Relaxed crystal structures

Tl2AgAlF6 (Fm-3m), relaxed in r2SCAN:
{"group": "Fm-3m", "cell": {"a": 8.486}, "sites": [["Tl", "8c", 0.25, 0.25, 0.25], ["Ag", "4a", 0, 0, 0], ["Al", "4b", 0.5, 0.5, 0.5], ["F", "24e", 0.2861, 0, 0]]}

Cs2AgGaF6 (R-3m), relaxed in r2SCAN:
{"group": "R-3m", "cell": {"a": 6.329, "c": 31.12}, "sites": [["Cs", "6c", 0, 0, 0.1275], ["Cs", "6c", 0, 0, 0.2812], ["Ag", "6c", 0, 0, 0.4015], ["Ga", "3a", 0, 0, 0], ["Ga", "3b", 0, 0, 0.5], ["F", "18h", 0.1418, 0.8582, 0.4643], ["F", "18h", 0.1923, 0.8077, 0.6314]]}

Cs2AgGaF6 (Fm-3m), relaxed in r2SCAN:
{"group": "Fm-3m", "cell": {"a": 8.794}, "sites": [["Cs", "8c", 0.25, 0.25, 0.25], ["Ag", "4a", 0, 0, 0], ["Ga", "4b", 0.5, 0.5, 0.5], ["F", "24e", 0.2828, 0, 0]]}

Tl2AgGaF6 (I4/m), relaxed in r2SCAN:
{"group": "I4/m", "cell": {"a": 6.062, "c": 8.651}, "sites": [["Tl", "4d", 0, 0.5, 0.25], ["Ag", "2b", 0, 0, 0.5], ["Ga", "2a", 0, 0, 0], ["F", "4e", 0, 0, 0.2194], ["F", "8h", 0.1939, 0.2458, 0]]}

LiAgPb2F6 (P21/c), relaxed in r2SCAN:
{"group": "P2_1/n", "cell": {"a": 5.491, "b": 6.621, "c": 8.032, "beta": 91.97}, "sites": [["Pb", "4e", 0.5246, 0.928, 0.2389], ["Ag", "2d", 0, 0, 0.5], ["Li", "2a", 0, 0, 0], ["F", "4e", 0.1134, 0.0734, 0.2288], ["F", "4e", 0.6781, 0.15, 0.026], ["F", "4e", 0.1778, 0.2564, 0.912]]}

Tl2AgBiF6 (P21/c), relaxed in r2SCAN:
{"group": "P2_1/n", "cell": {"a": 6.338, "b": 6.575, "c": 9.107, "beta": 91.64}, "sites": [["Tl", "4e", 0.5147, 0.9548, 0.2498], ["Ag", "2d", 0, 0, 0.5], ["Bi", "2a", 0, 0, 0], ["F", "4e", 0.0917, 0.0276, 0.242], ["F", "4e", 0.7065, 0.1881, 0.0393], ["F", "4e", 0.1865, 0.2866, 0.9557]]}

Tl2AgAlF6 (Fm-3m), relaxed in PBE0:
{"group": "Fm-3m", "cell": {"a": 8.587}, "sites": [["Tl", "8c", 0.25, 0.25, 0.25], ["Ag", "4a", 0, 0, 0], ["Al", "4b", 0.5, 0.5, 0.5], ["F", "24e", 0.2881, 0, 0]]}

Tl2AgGaF6 (R-3), relaxed in r2SCAN:
{"group": "R-3", "cell": {"a": 6.164, "c": 14.469}, "sites": [["Tl", "6c", 0, 0, 0.2503], ["Ag", "3b", 0, 0, 0.5], ["Ga", "3a", 0, 0, 0], ["F", "18f", 0.1793, 0.2867, 0.0762]]}

Tl2AgGaF6 (C2/m), relaxed in r2SCAN:
{"group": "C2/m", "cell": {"a": 10.521, "b": 5.982, "c": 6.198, "beta": 125.49}, "sites": [["Tl", "4i", 0.2498, 0, 0.75], ["Ag", "2a", 0, 0, 0], ["Ga", "2d", 0, 0.5, 0.5], ["F", "4i", 0.2806, 0, 0.2414], ["F", "8j", 0.022, 0.2749, 0.3079]]}

Tl2AgGaF6 (R-3m), relaxed in r2SCAN:
{"group": "R-3m", "cell": {"a": 5.903, "c": 33.467}, "sites": [["Tl", "6c", 0, 0, 0.1339], ["Tl", "6c", 0, 0, 0.2936], ["Ag", "6c", 0, 0, 0.4096], ["Ga", "3a", 0, 0, 0], ["Ga", "3b", 0, 0, 0.5], ["F", "18h", 0.152, 0.848, 0.4673], ["F", "18h", 0.1798, 0.8202, 0.635]]}
